Relaxed structures from a DFT study of a vacancy of B in BN (F-43m)

They can include metastable forms, forms that only their symmetry keeps from distorting, and reference structures, such as a clean host or a free molecule. Many lattices were held, and may come from another functional. Learned potentials proposed many of the starting structures, and made any amorphous part.

A supercell with the defect (107 B and 108 N atoms, charge -1, net moment 2 μB), relaxed in HSE06:
215
Lattice="0 10.8294 0 -10.8294 0 0 0 0 10.8294" pbc="T T T"
B -3.601 -0.001 0.001
B -5.413 1.804 -0.001
B -1.798 1.791 0.008
B -3.61 3.611 0.001
B 0.001 3.605 -0.001
B -5.415 5.415 0.001
B -1.803 5.418 0.002
B -3.611 7.219 0.008
B -0.001 7.234 0.001
B -5.413 9.026 0.001
B -1.78 9.053 0.039
N -6.316 0.904 0.902
N -2.708 0.899 0.902
N -8.11 2.719 0.903
N -4.512 2.708 0.903
N -0.902 2.704 0.901
N -9.927 4.512 0.902
N -6.316 4.514 0.903
N -2.708 4.512 0.903
N -8.124 6.319 0.901
N -4.518 6.311 0.904
N -0.904 6.318 0.904
N -9.933 8.13 0.897
N -6.318 8.122 0.902
N -2.727 8.104 0.909
N -8.122 9.93 0.901
N -4.513 9.926 0.904
N -9.836 0.99 0.976
N -0.978 9.869 0.977
B -7.217 1.806 1.805
B -3.604 1.796 1.801
B -0.008 1.791 1.798
B -9.024 3.612 1.804
B -5.414 3.609 1.804
B -1.804 3.606 1.804
B -7.222 5.418 1.803
B -3.611 5.413 1.807
B -0.002 5.418 1.803
B -9.036 7.231 1.797
B -5.417 7.219 1.806
B -1.81 7.223 1.81
B -7.225 9.027 1.8
B -3.609 9.019 1.811
B -0.039 9.053 1.78
B -9.033 10.821 1.797
B -5.413 10.828 1.804
B -1.788 10.79 1.788
N -8.113 0.906 2.715
N -4.514 0.902 2.708
N -0.902 0.899 2.708
N -9.924 2.714 2.714
N -6.315 2.709 2.708
N -2.707 2.705 2.707
N -8.122 4.514 2.708
N -4.514 4.51 2.708
N -0.904 4.512 2.707
N -9.929 6.318 2.706
N -6.32 6.316 2.708
N -2.713 6.311 2.712
N -8.125 8.124 2.705
N -4.52 8.117 2.712
N -0.909 8.104 2.727
N -9.931 9.93 2.706
N -6.318 9.926 2.708
N -2.731 9.922 2.731
B -0.001 -0.001 3.601
B -9.024 1.805 3.611
B -5.413 1.803 3.608
B -1.802 1.796 3.604
B -7.22 3.611 3.609
B -3.609 3.606 3.609
B -0.002 3.611 3.61
B -9.027 5.418 3.607
B -5.416 5.414 3.61
B -1.807 5.413 3.611
B -7.224 7.222 3.607
B -3.612 7.217 3.612
B -0.009 7.219 3.61
B -9.034 9.029 3.602
B -5.417 9.022 3.611
B -1.811 9.019 3.609
B -7.218 10.828 3.611
B -3.614 10.821 3.613
N -9.926 0.904 4.513
N -6.316 0.903 4.513
N -2.709 0.902 4.513
N -8.12 2.71 4.513
N -4.512 2.707 4.512
N -0.903 2.708 4.512
N -9.927 4.514 4.512
N -6.317 4.512 4.512
N -2.709 4.51 4.513
N -8.123 6.317 4.511
N -4.515 6.315 4.515
N -0.905 6.311 4.518
N -9.929 8.122 4.512
N -6.32 8.12 4.512
N -2.713 8.117 4.519
N -8.123 9.927 4.512
N -4.519 9.925 4.519
N -0.904 9.926 4.513
B -9.025 0 5.414
B -7.219 1.805 5.414
B -3.609 1.803 5.413
B 0.001 1.804 5.413
B -9.024 3.611 5.414
B -5.414 3.609 5.414
B -1.805 3.609 5.414
B -7.221 5.415 5.414
B -3.61 5.414 5.416
B -0.001 5.415 5.415
B -9.026 7.221 5.412
B -5.416 7.219 5.415
B -1.806 7.219 5.417
B -7.221 9.024 5.413
B -3.611 9.022 5.417
B -0.001 9.026 5.413
B -5.415 10.827 5.415
B -1.804 10.828 5.413
N -8.12 0.904 6.314
N -4.513 0.903 6.315
N -0.903 0.904 6.316
N -9.925 2.71 6.315
N -6.316 2.708 6.316
N -2.709 2.709 6.315
N -8.121 4.513 6.316
N -4.512 4.512 6.317
N -0.903 4.514 6.316
N -9.926 6.315 6.315
N -6.317 6.316 6.317
N -2.708 6.316 6.32
N -8.12 8.12 6.313
N -4.513 8.12 6.319
N -0.903 8.122 6.318
N -9.926 9.927 6.316
N -6.314 9.926 6.314
N -2.708 9.926 6.318
B 0.001 0.001 7.224
B -9.025 1.803 7.219
B -5.414 1.805 7.219
B -1.805 1.806 7.217
B -10.828 3.614 7.216
B -7.219 3.61 7.219
B -3.609 3.61 7.22
B -9.024 5.416 7.219
B -5.414 5.416 7.22
B -1.804 5.418 7.222
B -10.827 7.221 7.221
B -7.219 7.22 7.219
B -3.607 7.222 7.224
B -9.021 9.024 7.219
B -5.413 9.024 7.221
B -1.801 9.027 7.225
B -7.215 10.827 7.215
B -3.611 10.828 7.218
N -9.924 0.905 8.116
N -6.314 0.904 8.119
N -2.715 0.906 8.113
N -8.12 2.709 8.12
N -4.513 2.71 8.12
N -0.903 2.719 8.11
N -9.925 4.514 8.12
N -6.316 4.513 8.121
N -2.708 4.514 8.121
N -8.119 6.316 8.119
N -4.511 6.317 8.123
N -0.901 6.319 8.123
N -9.923 8.115 8.112
N -6.314 8.12 8.12
N -2.705 8.124 8.125
N -8.104 9.927 8.104
N -4.512 9.927 8.122
N -0.901 9.93 8.122
B -5.414 0 9.025
B -10.821 1.801 9.022
B -7.219 1.803 9.025
B -3.611 1.805 9.023
B -9.024 3.61 9.024
B -5.414 3.611 9.024
B -1.805 3.612 9.023
B -10.828 5.418 9.026
B -7.219 5.416 9.024
B -3.607 5.418 9.027
B -9.023 7.223 9.023
B -5.412 7.221 9.026
B -1.797 7.231 9.035
B -10.819 9.049 9.046
B -7.219 9.024 9.021
B -3.603 9.029 9.034
B -9.028 10.819 9.028
B -1.797 10.821 9.033
N -0.976 0.99 9.835
N -9.847 9.881 9.847
N -8.117 0.905 9.924
N -4.513 0.904 9.926
N -9.925 2.708 9.924
N -6.315 2.71 9.925
N -2.714 2.714 9.924
N -8.121 4.514 9.925
N -4.512 4.514 9.927
N -0.902 4.512 9.927
N -9.926 6.318 9.926
N -6.315 6.315 9.926
N -2.707 6.318 9.929
N -8.112 8.115 9.923
N -4.513 8.122 9.928
N -0.898 8.13 9.933
N -6.316 9.927 9.926
N -2.706 9.93 9.931
B -7.224 0.001 10.828
B -9.022 1.801 10.821
B -7.216 3.614 10.828
B -9.026 5.418 10.828
B -7.221 7.221 10.827
B -9.047 9.049 10.818
